Relaxed point defects in SeMg3S2 (P-3m1)

Each is one defect in a periodic cell, named by the atoms that it adds and removes. Nearby atoms may have rearranged, and its site needn't be the most stable one. Unless it was free, the lattice is the bulk crystal's, which may come from another functional.

One S vacancy (Mg27S17Se9, charge -2), loosely relaxed in r2SCAN:
53
Lattice="-11.2316 0 0 -5.6158 -9.7269 0 -5.6158 3.2423 9.1711" pbc="T T T"
Se -11.233 -6.492 0.001
Se -5.617 -3.339 0.12
Mg -13.099 -7.561 1.611
Mg -9.367 -7.562 1.61
Mg -16.849 -7.537 1.632
Mg -14.957 -4.334 1.61
Mg -11.233 -4.32 1.577
Mg -7.508 -4.333 1.61
Mg -13.099 -1.08 1.6
Mg -9.366 -1.079 1.599
Mg -5.617 -1.109 1.581
S -5.617 -5.308 2.989
S -13.124 -5.414 3.112
S -9.344 -5.415 3.11
S -11.232 -2.179 3.079
S -14.976 -2.135 3.09
S -7.491 -2.134 3.091
S -13.065 1.068 3.127
S -9.401 1.067 3.126
S -5.618 1.075 3.103
Mg -11.233 -6.498 4.591
Mg -13.103 -3.263 4.571
Mg -9.365 -3.264 4.571
Mg -5.616 -3.241 4.573
Mg -14.941 -0.003 4.6
Mg -7.524 -0.001 4.601
Mg -18.454 -6.481 4.702
Mg -15.242 -6.481 4.703
Mg -11.234 0.097 4.793
S -13.116 -1.195 6.043
S -9.35 -1.195 6.041
S -20.537 -7.569 6.065
S -13.161 -7.57 6.068
S -11.235 -4.359 6.074
S -14.967 -4.213 6.101
S -7.499 -4.214 6.099
S -5.616 -1.05 6.061
Mg -16.847 -5.557 7.301
Mg -12.82 1.076 7.441
Mg -9.644 1.074 7.441
Mg -13.14 -5.412 7.537
Mg -9.327 -5.413 7.536
Mg -11.233 -2.156 7.561
Mg -14.982 -2.148 7.577
Mg -7.482 -2.147 7.578
Mg -5.617 1.091 7.55
Se -18.688 -6.478 9.135
Se -15.011 -6.48 9.133
Se -14.942 0.024 9.134
Se -7.522 0.023 9.135
Se -11.231 -6.475 9.157
Se -20.593 -3.276 9.166
Se -13.103 -3.275 9.166

One S vacancy (Mg27S17Se9, charge -1, atomic moments summing to 0.3 μB), loosely relaxed in r2SCAN:
53
Lattice="-11.2316 0 0 -5.6158 -9.7269 0 -5.6158 3.2423 9.1711" pbc="T T T"
Se -5.618 -3.307 0.076
Mg -13.098 -7.557 1.61
Mg -9.369 -7.556 1.61
Mg -16.848 -7.546 1.614
Mg -14.963 -4.33 1.607
Mg -11.233 -4.324 1.577
Mg -7.504 -4.331 1.607
Mg -13.097 -1.089 1.598
Mg -9.368 -1.088 1.598
Mg -5.617 -1.1 1.591
S -5.617 -5.348 3.03
S -13.115 -5.412 3.108
S -9.352 -5.412 3.108
S -11.233 -2.174 3.084
S -14.973 -2.146 3.092
S -7.492 -2.146 3.093
S -13.077 1.076 3.114
S -9.388 1.076 3.112
S -5.617 1.071 3.1
Mg -11.233 -6.494 4.583
Mg -13.098 -3.253 4.572
Mg -9.368 -3.253 4.572
Mg -5.616 -3.241 4.576
Mg -14.957 -0.003 4.595
Mg -7.508 -0.003 4.594
Mg -18.548 -6.494 4.668
Mg -15.146 -6.492 4.668
Mg -11.234 0.059 4.708
S -20.551 -7.568 6.07
S -13.146 -7.569 6.071
S -14.965 -4.263 6.081
S -11.233 -4.344 6.069
S -7.499 -4.265 6.08
S -13.114 -1.145 6.063
S -9.352 -1.143 6.063
S -5.617 -1.063 6.067
Mg -16.847 -5.507 7.402
Mg -13.12 -5.408 7.546
Mg -9.345 -5.408 7.547
Mg -12.912 1.09 7.47
Mg -9.557 1.092 7.469
Mg -14.986 -2.156 7.572
Mg -11.234 -2.162 7.562
Mg -7.479 -2.156 7.573
Mg -5.617 1.083 7.561
Se -18.702 -6.484 9.148
Se -14.996 -6.484 9.147
Se -14.952 0.016 9.139
Se -7.514 0.016 9.139
Se -11.233 -6.478 9.16
Se -20.589 -3.263 9.164
Se -16.849 -3.255 9.162
Se -13.108 -3.263 9.164

One Se vacancy (Mg27S18Se8, charge -2), relaxed in r2SCAN:
53
Lattice="-11.2316 0 0 -5.6158 -9.7269 0 -5.6158 3.2423 9.1711" pbc="T T T"
Se -11.231 -6.488 0.01
Se -7.445 -6.531 0.015
Se -3.785 -6.528 0.014
Mg -16.845 -7.943 1.498
Mg -12.778 -0.926 1.506
Mg -9.674 -0.931 1.516
Mg -13.132 -7.575 1.621
Mg -9.33 -7.577 1.623
Mg -14.987 -4.316 1.614
Mg -11.231 -4.292 1.633
Mg -7.473 -4.317 1.614
Mg -5.614 -1.09 1.604
S -16.848 -5.372 3.106
S -13.098 -5.412 3.07
S -9.363 -5.412 3.069
S -14.96 -2.151 3.079
S -7.505 -2.15 3.078
S -5.616 1.079 3.059
S -18.732 -8.588 3.179
S -14.96 -8.587 3.18
S -11.231 -2.228 3.207
Mg -14.992 -6.452 4.587
Mg -11.23 -6.482 4.583
Mg -7.471 -6.454 4.587
Mg -13.127 -3.243 4.582
Mg -9.336 -3.243 4.582
Mg -5.614 -3.243 4.581
Mg -11.231 -0.002 4.578
Mg -7.475 -0.03 4.573
Mg -3.753 -0.029 4.57
S -11.232 -4.259 5.956
S -7.504 2.106 5.981
S -3.726 2.104 5.981
S -16.846 -7.564 6.104
S -14.959 -4.333 6.087
S -7.505 -4.333 6.088
S -13.098 -1.074 6.093
S -9.364 -1.073 6.094
S -5.615 -1.105 6.062
Mg -11.231 -2.195 7.531
Mg -13.13 1.091 7.539
Mg -9.331 1.091 7.541
Mg -9.675 -5.56 7.648
Mg -16.847 -5.395 7.56
Mg -14.984 -2.171 7.55
Mg -7.478 -2.17 7.551
Mg -5.613 1.416 7.633
Mg -12.777 -5.564 7.654
Se -15.015 0.044 9.149
Se -14.898 -6.485 9.166
Se -11.23 0.004 9.152
Se -7.447 0.044 9.15
Se -13.18 3.241 9.168

One Se vacancy (Mg27S18Se8, charge -1, atomic moments summing to 0.3 μB), relaxed in r2SCAN:
53
Lattice="-11.2316 0 0 -5.6158 -9.7269 0 -5.6158 3.2423 9.1711" pbc="T T T"
Se -11.231 -6.486 0.007
Se -7.456 -6.521 0.006
Se -3.773 -6.52 0.006
Mg -16.847 -7.842 1.503
Mg -12.879 -0.97 1.522
Mg -9.58 -0.972 1.525
Mg -13.117 -7.571 1.615
Mg -9.345 -7.571 1.617
Mg -14.986 -4.317 1.616
Mg -11.231 -4.307 1.623
Mg -7.475 -4.318 1.616
Mg -5.614 -1.09 1.609
S -16.846 -5.396 3.092
S -13.101 -5.411 3.079
S -9.361 -5.411 3.079
S -14.954 -2.148 3.076
S -7.508 -2.148 3.075
S -13.113 1.104 3.137
S -9.349 1.104 3.136
S -5.615 1.08 3.075
S -11.232 -2.195 3.152
Mg -14.989 -6.463 4.581
Mg -11.231 -6.483 4.585
Mg -7.472 -6.465 4.58
Mg -13.116 -3.243 4.582
Mg -9.345 -3.243 4.581
Mg -5.614 -3.243 4.58
Mg -11.231 -0.001 4.577
Mg -7.475 -0.021 4.579
Mg -3.754 -0.021 4.578
S -13.111 -7.59 6.027
S -9.349 -7.59 6.025
S -11.23 -4.29 6.01
S -16.847 -7.565 6.088
S -14.955 -4.336 6.087
S -7.507 -4.337 6.087
S -13.1 -1.074 6.083
S -9.361 -1.074 6.084
S -5.615 -1.084 6.073
Mg -14.983 -2.171 7.548
Mg -11.231 -2.179 7.541
Mg -7.479 -2.17 7.549
Mg -13.117 1.087 7.546
Mg -9.345 1.086 7.548
Mg -12.876 -5.519 7.641
Mg -9.577 -5.516 7.635
Mg -16.846 -5.395 7.555
Mg -5.613 1.323 7.638
Se -14.917 -6.485 9.167
Se -15.004 0.035 9.158
Se -11.231 0.002 9.156
Se -7.458 0.034 9.158
Se -13.161 3.242 9.167

One interstitial S atom (Mg27S19Se9, charge -2), loosely relaxed in r2SCAN:
55
Lattice="-11.2316 0 0 -5.6158 -9.7269 0 -5.6158 3.2423 9.1711" pbc="T T T"
Se -14.98 -6.499 0
Se -7.481 -6.496 0.002
Se -7.489 -0.007 0.002
Se -3.745 -0.011 0.002
Mg -16.844 -7.517 1.636
Mg -13.022 -7.529 1.612
Mg -9.435 -7.534 1.615
Mg -11.232 -4.417 1.593
Mg -14.954 -4.334 1.621
Mg -7.51 -4.333 1.621
Mg -13.066 -1.082 1.622
Mg -9.382 -1.078 1.63
Mg -5.615 -1.062 1.624
S -11.227 0.06 2.54
S -16.848 -5.396 3.095
S -13.115 -5.39 3.088
S -9.351 -5.39 3.089
S -11.232 -2.675 3.149
S -14.983 -2.17 3.085
S -7.479 -2.171 3.087
S -5.615 1.063 3.091
S -14.495 -8.383 3.204
S -7.959 -8.383 3.213
Mg -13.072 -3.294 4.549
Mg -5.615 -3.247 4.547
Mg -14.902 -6.479 4.567
Mg -11.232 -6.485 4.584
Mg -7.563 -6.474 4.571
Mg -9.393 -3.294 4.552
Mg -7.444 0.044 4.567
Mg -3.789 0.043 4.566
Mg -11.237 0.025 4.83
S -13.112 -7.562 6.094
S -9.352 -7.562 6.098
S -16.847 -7.547 6.08
S -14.979 -4.316 6.072
S -11.232 -4.313 6.093
S -7.484 -4.315 6.075
S -13.112 -1.089 6.07
S -9.354 -1.088 6.067
S -5.616 -1.097 6.067
Mg -13.089 -5.425 7.526
Mg -9.38 -5.426 7.53
Mg -5.617 1.069 7.502
Mg -16.847 -5.445 7.557
Mg -14.931 -2.15 7.554
Mg -11.23 -2.198 7.566
Mg -7.534 -2.15 7.551
Mg -13.135 1.099 7.568
Mg -9.328 1.098 7.565
Se -11.238 -6.536 8.78
Se -16.848 -3.248 9.115
Se -14.966 -0.015 9.156
Se -11.231 -0.008 9.159
Se -7.5 -0.019 9.153

One interstitial S atom (Mg27S19Se9, charge -1, atomic moments summing to 0.7 μB), loosely relaxed in r2SCAN:
55
Lattice="-11.2316 0 0 -5.6158 -9.7269 0 -5.6158 3.2423 9.1711" pbc="T T T"
Se -9.363 -3.236 -0.001
Mg -5.627 -7.333 1.395
Mg -12.984 -7.544 1.541
Mg -9.478 -7.55 1.547
Mg -11.233 -4.352 1.608
Mg -14.942 -4.307 1.612
Mg -7.523 -4.307 1.613
Mg -5.615 -1.088 1.607
Mg -12.979 -0.953 1.712
Mg -9.473 -0.966 1.704
S -11.193 0.559 2.807
S -8.049 -8.527 3.148
S -16.85 -5.428 3.069
S -13.089 -5.401 3.076
S -9.375 -5.405 3.076
S -11.234 -2.441 3.104
S -14.984 -2.196 3.085
S -7.481 -2.197 3.086
S -5.614 1.041 3.078
S -14.385 -8.513 3.164
Mg -14.931 -6.541 4.536
Mg -7.532 -6.548 4.531
Mg -13.091 -3.304 4.534
Mg -9.376 -3.305 4.535
Mg -5.617 -3.293 4.541
Mg -11.234 -6.525 4.565
Mg -7.381 -0.049 4.607
Mg -3.846 -0.042 4.598
Mg -11.236 -0.096 4.999
S -14.98 -4.354 6.047
S -7.487 -4.355 6.049
S -16.848 -7.574 6.076
S -11.233 -4.331 6.071
S -13.149 -1.121 6.086
S -9.318 -1.12 6.087
S -5.615 -1.119 6.081
S -7.472 2.148 6.095
S -3.757 2.148 6.092
Mg -16.85 -5.458 7.539
Mg -13.112 -5.452 7.517
Mg -9.358 -5.452 7.519
Mg -14.977 -2.154 7.545
Mg -7.492 -2.156 7.549
Mg -5.618 1.088 7.548
Mg -11.232 -2.224 7.563
Mg -13.146 1.099 7.59
Mg -9.318 1.099 7.59
Se -11.24 -6.509 8.943
Se -20.547 -3.246 9.137
Se -16.848 -3.24 9.106
Se -13.156 -3.241 9.13
Se -11.234 -0.037 9.141
Se -7.487 0.004 9.17
Se -13.104 3.219 9.161
Se -9.366 3.22 9.157

One interstitial Se atom (Mg27S18Se10, charge -2), relaxed in r2SCAN:
55
Lattice="-11.2316 0 0 -5.6158 -9.7269 0 -5.6158 3.2423 9.1711" pbc="T T T"
Mg -13.017 -7.527 1.612
Mg -9.44 -7.53 1.615
Mg -5.618 -7.418 1.591
Mg -11.232 -4.428 1.59
Mg -14.956 -4.332 1.621
Mg -7.509 -4.333 1.621
Mg -13.14 -1.142 1.569
Mg -9.308 -1.136 1.583
Mg -5.614 -1.062 1.622
Se -11.229 0.062 2.541
S -16.848 -5.375 3.106
S -13.121 -5.385 3.084
S -9.344 -5.385 3.085
S -14.992 -2.173 3.089
S -7.468 -2.176 3.091
S -5.614 1.054 3.086
S -14.478 -8.373 3.212
S -7.977 -8.369 3.218
S -11.233 -2.705 3.155
Mg -14.899 -6.478 4.57
Mg -11.232 -6.488 4.578
Mg -7.566 -6.472 4.574
Mg -13.072 -3.296 4.553
Mg -9.394 -3.296 4.554
Mg -5.614 -3.243 4.555
Mg -7.441 0.045 4.57
Mg -3.788 0.046 4.567
Mg -11.235 0.024 4.94
S -13.113 -7.562 6.1
S -9.352 -7.561 6.104
S -16.847 -7.527 6.1
S -14.979 -4.318 6.072
S -11.231 -4.312 6.095
S -7.484 -4.318 6.072
S -13.127 -1.096 6.091
S -9.339 -1.096 6.089
S -5.615 -1.094 6.065
Mg -13.089 -5.423 7.524
Mg -9.381 -5.425 7.529
Mg -14.945 -2.158 7.547
Mg -7.518 -2.162 7.544
Mg -5.616 1.067 7.496
Mg -16.848 -5.433 7.556
Mg -11.232 -2.208 7.574
Mg -13.143 1.106 7.576
Mg -9.322 1.107 7.574
Se -11.24 -6.538 8.76
Se -16.845 -3.25 9.116
Se -14.965 -0.035 9.146
Se -7.501 -0.041 9.14
Se -18.708 -6.483 9.169
Se -14.988 -6.482 9.169
Se -20.577 -3.246 9.162
Se -13.12 -3.243 9.162
Se -11.232 -0.007 9.154

One interstitial Se atom (Mg27S18Se10, charge -1, atomic moments summing to 0.6 μB), loosely relaxed in r2SCAN:
55
Lattice="-11.2316 0 0 -5.6158 -9.7269 0 -5.6158 3.2423 9.1711" pbc="T T T"
Mg -5.629 -7.262 1.367
Mg -12.977 -7.538 1.54
Mg -9.484 -7.546 1.549
Mg -11.235 -4.372 1.61
Mg -14.937 -4.303 1.615
Mg -7.528 -4.304 1.615
Mg -5.615 -1.084 1.61
Mg -13.017 -1.006 1.677
Mg -9.437 -1.031 1.662
Se -11.179 0.553 2.815
S -16.851 -5.407 3.068
S -13.091 -5.398 3.075
S -9.373 -5.404 3.075
S -11.235 -2.479 3.089
S -14.986 -2.195 3.084
S -7.481 -2.195 3.085
S -5.612 1.037 3.077
S -14.341 -8.483 3.185
S -8.08 -8.509 3.159
Mg -14.926 -6.534 4.541
Mg -7.536 -6.546 4.531
Mg -13.082 -3.305 4.527
Mg -9.385 -3.305 4.529
Mg -5.618 -3.293 4.54
Mg -11.235 -6.532 4.561
Mg -7.376 -0.049 4.612
Mg -3.848 -0.041 4.599
Mg -11.237 -0.079 5.099
S -14.979 -4.351 6.048
S -7.49 -4.352 6.049
S -16.849 -7.554 6.1
S -11.233 -4.33 6.07
S -13.156 -1.126 6.091
S -9.312 -1.125 6.092
S -5.615 -1.126 6.081
S -7.474 2.148 6.101
S -3.754 2.147 6.095
Mg -16.851 -5.452 7.541
Mg -13.108 -5.456 7.514
Mg -9.364 -5.456 7.516
Mg -14.978 -2.158 7.536
Mg -7.492 -2.159 7.542
Mg -5.619 1.092 7.537
Mg -11.232 -2.233 7.564
Mg -13.156 1.107 7.6
Mg -9.308 1.107 7.6
Se -11.242 -6.518 8.92
Se -20.541 -3.243 9.131
Se -16.847 -3.241 9.098
Se -13.164 -3.239 9.123
Se -11.234 -0.038 9.136
Se -18.713 0 9.167
Se -14.985 -0.001 9.166
Se -13.105 3.223 9.165
Se -9.368 3.224 9.159

One interstitial Mg atom (Mg28S18Se9, charge +2), loosely relaxed in r2SCAN:
55
Lattice="-11.2316 0 0 -5.6158 -9.7269 0 -5.6158 3.2423 9.1711" pbc="T T T"
Se -9.359 -9.722 0.006
Se -13.099 -3.241 0.007
Se -5.619 -3.24 0.006
Mg -14.974 -8.636 0.818
Mg -9.36 -7.567 1.595
Mg -14.974 -4.277 1.631
Mg -11.233 -4.322 1.596
Mg -7.485 -4.321 1.595
Mg -13.142 -1.103 1.634
Mg -5.575 -1.103 1.633
Mg -9.357 -1.506 1.75
Mg -12.732 -7.355 1.759
Mg -5.987 -7.35 1.751
S -16.853 -5.369 3.124
S -13.097 -5.369 3.125
S -9.358 -5.405 3.094
S -14.974 -2.164 3.109
S -11.256 -2.185 3.125
S -7.461 -2.185 3.125
S -13.135 1.066 3.127
S -9.355 1.081 3.138
S -5.581 1.064 3.129
Mg -18.719 -6.484 4.603
Mg -14.976 -6.461 4.613
Mg -11.229 -6.483 4.604
Mg -16.83 -3.234 4.597
Mg -13.117 -3.234 4.598
Mg -9.359 -3.243 4.602
Mg -14.973 -0.019 4.598
Mg -11.25 -0.011 4.61
Mg -7.467 -0.013 4.614
S -16.848 -7.565 6.069
S -13.101 -7.564 6.069
S -14.975 -4.316 6.066
S -11.251 -4.309 6.063
S -7.465 -4.309 6.062
S -13.109 -1.084 6.066
S -9.36 -1.079 6.068
S -5.608 -1.086 6.068
S -3.743 2.134 6.063
Mg -9.358 -5.404 7.184
Mg -16.808 -5.401 7.535
Mg -13.142 -5.401 7.534
Mg -14.976 -2.164 7.519
Mg -11.255 -2.126 7.532
Mg -7.465 -2.126 7.533
Mg -13.088 1.043 7.534
Mg -5.631 1.045 7.534
Mg -9.359 1.083 7.568
Se -16.826 -3.227 9.127
Se -13.127 -3.226 9.125
Se -14.976 -0.032 9.127
Se -9.361 -3.169 9.152
Se -13.054 3.209 9.162
Se -5.665 3.21 9.162

One interstitial Mg atom (Mg28S18Se9, charge +1, atomic moments summing to 0.4 μB), relaxed in r2SCAN:
55
Lattice="-11.2316 0 0 -5.6158 -9.7269 0 -5.6158 3.2423 9.1711" pbc="T T T"
Se -9.357 -9.718 -0.001
Se -5.589 -3.273 0
Se -14.98 -6.579 0.077
Mg -14.969 -8.996 0.961
Mg -9.359 -7.564 1.592
Mg -14.973 -4.304 1.634
Mg -11.256 -4.331 1.593
Mg -7.462 -4.332 1.594
Mg -13.118 -1.084 1.592
Mg -5.599 -1.084 1.591
Mg -12.821 -7.364 1.722
Mg -5.892 -7.364 1.713
Mg -9.359 -1.73 1.821
S -9.359 -5.383 3.08
S -16.868 -5.348 3.123
S -13.082 -5.346 3.122
S -14.973 -2.138 3.089
S -13.125 1.087 3.102
S -5.592 1.084 3.105
S -14.978 -8.477 3.245
S -11.314 -2.195 3.156
S -7.406 -2.196 3.155
Mg -18.72 -6.479 4.6
Mg -11.228 -6.478 4.6
Mg -14.975 -6.426 4.622
Mg -9.358 -3.253 4.632
Mg -16.824 -3.211 4.594
Mg -13.124 -3.211 4.598
Mg -14.974 0 4.586
Mg -11.219 0.026 4.59
Mg -7.501 0.026 4.592
S -16.854 -7.558 6.071
S -13.096 -7.555 6.071
S -9.36 -7.571 6.056
S -14.976 -4.304 6.062
S -11.234 -4.296 6.059
S -7.481 -4.297 6.06
S -13.099 -1.058 6.057
S -9.357 -1.092 6.09
S -5.619 -1.06 6.058
Mg -9.36 -5.4 7.286
Mg -16.792 -5.376 7.523
Mg -13.157 -5.376 7.523
Mg -14.976 -2.148 7.502
Mg -11.239 -2.149 7.547
Mg -7.48 -2.15 7.546
Mg -13.074 1.079 7.547
Mg -5.645 1.083 7.544
Mg -9.36 1.099 7.557
Se -18.553 -6.454 9.046
Se -11.393 -6.45 9.049
Se -16.822 -3.198 9.133
Se -13.13 -3.198 9.133
Se -14.978 -0.064 9.067
Se -7.51 -0.029 9.167

S in place of one Mg atom (Mg26S19Se9, charge +2), relaxed in r2SCAN:
54
Lattice="-11.2316 0 0 -5.6158 -9.7269 0 -5.6158 3.2423 9.1711" pbc="T T T"
Se -5.619 -3.28 0.02
Se -7.514 0.004 0.015
Se -3.726 0.003 0.014
Se -16.85 -9.593 0.147
Se -7.373 -6.571 0.149
Se -15.091 -6.569 0.15
S -5.616 -7.573 1.247
Mg -11.236 -4.332 1.647
Mg -5.62 -1.09 1.605
Mg -13.058 -7.618 1.704
Mg -9.412 -7.618 1.703
Mg -14.993 -4.272 1.707
Mg -7.477 -4.273 1.705
Mg -13.17 -1.107 1.704
Mg -9.302 -1.108 1.702
S -16.851 -5.37 3.139
S -13.109 -5.413 3.114
S -9.363 -5.412 3.114
S -14.988 -2.166 3.121
S -11.235 -2.163 3.117
S -7.483 -2.166 3.121
S -13.156 1.051 3.134
S -9.32 1.053 3.132
S -5.62 1.062 3.123
Mg -18.698 -6.509 4.564
Mg -15.006 -6.508 4.566
Mg -11.236 -6.478 4.596
Mg -13.096 -3.255 4.595
Mg -9.375 -3.255 4.595
Mg -5.62 -3.275 4.566
Mg -11.237 0.028 4.563
Mg -7.515 0.006 4.565
Mg -3.728 0.005 4.565
S -5.621 -1.087 5.968
S -14.969 -4.3 6.116
S -11.234 -4.329 6.148
S -7.501 -4.301 6.113
S -13.124 -1.109 6.115
S -9.349 -1.109 6.115
S -7.46 2.15 6.115
S -3.779 2.149 6.112
S -11.235 2.154 6.09
Mg -15.113 -2.089 7.419
Mg -7.36 -2.09 7.421
Mg -5.62 0.918 7.423
Mg -13.175 -5.45 7.476
Mg -9.295 -5.451 7.475
Mg -11.237 -2.09 7.474
Mg -16.851 -5.43 7.585
Mg -13.089 1.084 7.582
Mg -9.382 1.084 7.582
Se -16.85 -3.229 9.151
Se -18.71 -0.017 9.161
Se -14.993 -0.019 9.159

S in place of one Mg atom (Mg26S19Se9, charge -2), loosely relaxed in r2SCAN:
54
Lattice="-11.2316 0 0 -5.6158 -9.7269 0 -5.6158 3.2423 9.1711" pbc="T T T"
Se -14.922 -6.518 0.03
Se -11.248 -6.513 0.029
Se -5.578 -3.242 0.021
Mg -13.138 -7.608 1.64
Mg -9.304 -7.56 1.589
Mg -14.931 -4.3 1.607
Mg -11.22 -4.315 1.582
Mg -7.482 -4.301 1.596
Mg -5.608 -1.096 1.551
Mg -16.835 -7.632 1.701
Mg -13.045 -1.069 1.655
Mg -9.389 -1.066 1.659
S -11.259 -8.623 3.05
S -7.566 -8.591 3.022
S -11.212 -2.306 2.958
S -3.766 -2.166 3.019
S -14.903 -8.614 3.051
S -16.835 -5.396 3.061
S -13.105 -5.389 3.107
S -9.33 -5.404 3.076
S -7.452 -2.169 3.063
Mg -3.835 0.147 4.384
Mg -7.505 0.021 4.545
Mg -18.666 -6.52 4.577
Mg -14.99 -6.526 4.577
Mg -11.221 -6.429 4.569
Mg -16.819 -3.233 4.574
Mg -9.386 -3.155 4.562
Mg -13.027 -3.114 4.592
S -11.685 -0.918 5.882
S -9.374 -7.516 6.036
S -7.479 -4.311 6.046
S -13.818 -1.063 5.992
S -13.06 -7.542 6.057
S -16.818 -7.383 6.126
S -14.956 -4.33 6.051
S -11.2 -4.347 6.067
S -9.08 -1.092 6.081
S -5.64 -1.076 6.052
Mg -12.978 0.986 7.398
Mg -16.841 -5.406 7.546
Mg -13.1 -5.411 7.524
Mg -9.319 -5.428 7.525
Mg -9.393 1.065 7.455
Mg -5.583 1.079 7.542
Mg -7.44 -2.157 7.552
Mg -11.082 -2.269 7.702
Mg -15.077 -2.237 7.668
Se -13.082 -3.219 9.118
Se -7.473 0.021 9.14
Se -13.105 3.201 9.144
Se -14.945 -6.483 9.157
Se -11.218 -6.462 9.154
Se -14.946 0.021 9.153

S in place of one Mg atom (Mg26S19Se9, charge -4), relaxed in r2SCAN:
54
Lattice="-11.2316 0 0 -5.6158 -9.7269 0 -5.6158 3.2423 9.1711" pbc="T T T"
Se -11.233 -6.498 0.032
Se -13.115 -3.234 0.031
Se -9.353 -3.234 0.03
Mg -13.143 -7.612 1.603
Mg -9.325 -7.613 1.604
Mg -15.035 -4.334 1.601
Mg -11.234 -4.324 1.607
Mg -7.434 -4.333 1.6
Mg -5.617 -1.078 1.638
Mg -13.115 -0.997 1.605
Mg -9.353 -0.997 1.604
S -16.847 -7.643 2.473
S -11.234 -8.619 3.051
S -13.113 -5.405 3.114
S -9.356 -5.404 3.112
S -14.963 -2.177 3.06
S -7.503 -2.175 3.061
S -11.233 -2.146 3.101
S -5.62 -4.841 3.214
S -8.825 0.787 3.237
S -2.411 0.788 3.237
Mg -15.282 -6.684 4.009
Mg -7.185 -6.685 4.007
Mg -11.233 0.302 4.085
Mg -11.233 -6.535 4.585
Mg -13.15 -3.216 4.586
Mg -9.316 -3.216 4.585
Mg -16.85 -3.092 4.723
Mg -15.134 -0.084 4.746
Mg -7.333 -0.085 4.746
S -16.848 -7.539 6.001
S -11.233 -4.315 6.045
S -14.958 -4.279 6.111
S -7.51 -4.278 6.113
S -13.116 -1.102 6.104
S -9.352 -1.103 6.106
S -7.451 2.159 6.114
S -3.784 2.159 6.114
S -16.849 -1.091 6.213
Mg -16.85 -5.397 7.452
Mg -13.105 1.089 7.451
Mg -9.363 1.089 7.451
Mg -13.082 -5.389 7.588
Mg -9.385 -5.39 7.59
Mg -14.883 -2.215 7.628
Mg -11.234 -2.191 7.601
Mg -7.583 -2.214 7.628
Mg -5.618 1.189 7.621
Se -18.68 -6.51 9.093
Se -15.019 -6.509 9.091
Se -11.234 0.049 9.094
Se -5.619 3.208 9.134
Se -20.564 -3.225 9.154
Se -13.135 -3.228 9.157

S in place of one Mg atom (Mg26S19Se9, charge +1, atomic moments summing to 0.6 μB), loosely relaxed in r2SCAN:
54
Lattice="-11.2316 0 0 -5.6158 -9.7269 0 -5.6158 3.2423 9.1711" pbc="T T T"
Se -5.616 -3.291 0.027
Se -1.873 -3.234 0.006
Se -7.491 -0.017 0.021
Se -3.743 -0.001 0.019
Se -16.81 -9.598 0.136
Se -14.981 -6.618 0.175
S -5.494 -7.601 1.163
Mg -11.245 -4.325 1.629
Mg -5.619 -1.101 1.62
Mg -13.046 -7.639 1.746
Mg -9.372 -7.583 1.659
Mg -14.994 -4.291 1.708
Mg -7.493 -4.335 1.658
Mg -13.159 -1.081 1.706
Mg -9.299 -1.094 1.729
S -16.85 -5.365 3.118
S -13.1 -5.403 3.143
S -9.392 -5.4 3.12
S -14.976 -2.174 3.11
S -11.241 -2.159 3.132
S -7.487 -2.196 3.115
S -13.157 1.057 3.117
S -5.596 1.068 3.12
S -9.245 1.008 3.226
Mg -18.676 -6.518 4.512
Mg -15.023 -6.512 4.548
Mg -16.848 -3.304 4.546
Mg -14.929 0.015 4.549
Mg -11.243 0.053 4.539
Mg -11.24 -6.485 4.618
Mg -9.38 -3.25 4.612
Mg -13.103 -3.249 4.618
Mg -7.481 -0.02 4.603
S -5.599 -1.105 5.987
S -16.854 -7.572 6.09
S -14.999 -4.327 6.076
S -7.496 -4.32 6.084
S -13.123 -1.071 6.082
S -3.763 2.149 6.097
S -11.232 -4.326 6.186
S -9.357 -1.128 6.152
S -7.452 2.158 6.15
Mg -7.39 -2.099 7.425
Mg -5.621 0.936 7.43
Mg -9.267 -5.469 7.452
Mg -13.199 -5.389 7.516
Mg -15.048 -2.132 7.507
Mg -11.312 -2.106 7.51
Mg -16.854 -5.412 7.584
Mg -13.098 1.071 7.588
Mg -9.381 1.078 7.585
Se -16.944 -3.216 9.144
Se -13.255 -3.188 9.154
Se -15.043 0.061 9.162

S in place of one Mg atom (Mg26S19Se9, charge -1, atomic moments summing to 0.7 μB), relaxed in r2SCAN:
54
Lattice="-11.2316 0 0 -5.6158 -9.7269 0 -5.6158 3.2423 9.1711" pbc="T T T"
Se -14.927 -6.505 0.021
Se -11.23 -6.514 0.029
Se -13.083 -3.224 0.009
Se -9.353 -3.219 0.005
Se -7.497 -0.005 0.002
Mg -5.605 -1.099 1.539
Mg -13.14 -7.595 1.637
Mg -9.306 -7.557 1.579
Mg -14.962 -4.306 1.583
Mg -11.229 -4.328 1.614
Mg -7.477 -4.313 1.585
Mg -16.834 -7.629 1.695
Mg -13.059 -1.051 1.661
Mg -9.392 -1.044 1.685
S -11.262 -8.622 3.049
S -7.571 -8.583 3.019
S -7.442 -2.17 3.045
S -3.766 -2.174 3.038
S -14.901 -8.611 3.059
S -16.835 -5.394 3.054
S -13.112 -5.418 3.091
S -9.339 -5.393 3.077
S -11.231 -2.272 3.066
Mg -3.839 0.161 4.388
Mg -13.118 -3.301 4.52
Mg -7.479 0.029 4.532
Mg -15.015 -6.556 4.582
Mg -18.67 -6.525 4.568
Mg -11.219 -6.441 4.566
Mg -9.32 -3.202 4.565
Mg -5.604 -3.237 4.573
S -11.632 -0.905 5.737
S -14.964 -4.332 6.049
S -13.699 -1.008 5.979
S -16.853 -7.451 6.138
S -13.061 -7.539 6.06
S -9.38 -7.506 6.055
S -11.216 -4.324 6.056
S -7.47 -4.329 6.052
S -9.029 -1.098 6.078
S -5.584 -1.074 6.057
Mg -13.096 -5.415 7.539
Mg -9.339 -5.408 7.538
Mg -9.347 1.076 7.472
Mg -13.104 1.168 7.53
Mg -16.842 -5.423 7.556
Mg -18.635 -2.165 7.575
Mg -5.604 1.082 7.552
Mg -11.065 -2.284 7.651
Mg -15.058 -2.236 7.655
Se -13.072 -3.213 9.1
Se -11.226 -0.009 9.086
Se -11.222 -6.467 9.169
Se -9.335 3.237 9.153
